Relaxed surfaces of Lu4Sb3Se (Cmmm)

Miller indices refer to the conventional cell with roughly a = 8.5 Å, b = 11.9 Å, c = 4.2 Å. A slab's termination, or an adsorbate's site, needn't be the most stable one. Unless it was free, the lattice is the bulk crystal's, which may come from another functional.

A (201) slab (16 Lu, 12 Sb and 4 Se atoms), relaxed in r2SCAN:
32
Lattice="8.4425 0 0 0.0017 8.4425 0 0 0 24.2305" pbc="T T F"
Sb 7.404 3.156 7.38
Sb 3.157 7.404 7.38
Sb 7.404 7.403 7.476
Se 3.151 3.151 7.706
Lu 5.273 1.064 7.813
Lu 1.065 5.272 7.813
Lu 5.282 5.281 7.805
Lu 1.059 1.059 7.903
Lu 7.407 3.147 10.521
Lu 3.149 7.407 10.521
Lu 3.152 3.151 10.577
Lu 7.406 7.405 10.582
Se 1.054 1.054 10.678
Sb 5.279 1.054 10.707
Sb 1.055 5.279 10.707
Sb 5.28 5.279 10.681
Sb 3.164 3.163 13.55
Sb 7.39 3.164 13.524
Sb 3.165 7.389 13.524
Lu 1.038 1.038 13.649
Se 7.39 7.389 13.553
Lu 5.295 1.036 13.709
Lu 1.037 5.295 13.709
Lu 5.293 5.292 13.654
Lu 7.385 7.384 16.327
Lu 3.162 3.162 16.426
Lu 7.379 3.17 16.417
Lu 3.172 7.378 16.417
Se 5.293 5.292 16.525
Sb 1.04 1.04 16.754
Sb 5.287 1.039 16.85
Sb 1.04 5.287 16.85

A (010) slab (12 Lu, 9 Sb and 3 Se atoms), relaxed in r2SCAN with the first 8 atoms held:
24
Lattice="4.2248 0 0 0 8.4371 0 0 0 30.1897" pbc="T T F"
Lu 2.112 0 13.643
Sb 0 2.109 13.616
Lu 2.112 4.219 13.589
Sb 0 6.328 13.616
Se 2.112 0 16.601
Lu 0 2.085 16.601
Sb 2.112 4.219 16.601
Lu 0 6.353 16.601
Sb 0 2.133 7.509
Sb 0 6.304 7.509
Lu 2.112 0 7.787
Lu 2.112 4.219 7.885
Lu 0 2.133 10.593
Lu 0 6.305 10.593
Sb 2.112 0 10.683
Se 2.112 4.219 10.674
Lu 2.112 0 19.604
Sb 0 2.103 19.558
Lu 2.112 4.219 19.611
Sb 0 6.334 19.558
Lu 0 2.115 22.422
Lu 0 6.322 22.422
Se 2.112 4.219 22.581
Sb 2.112 0 22.823
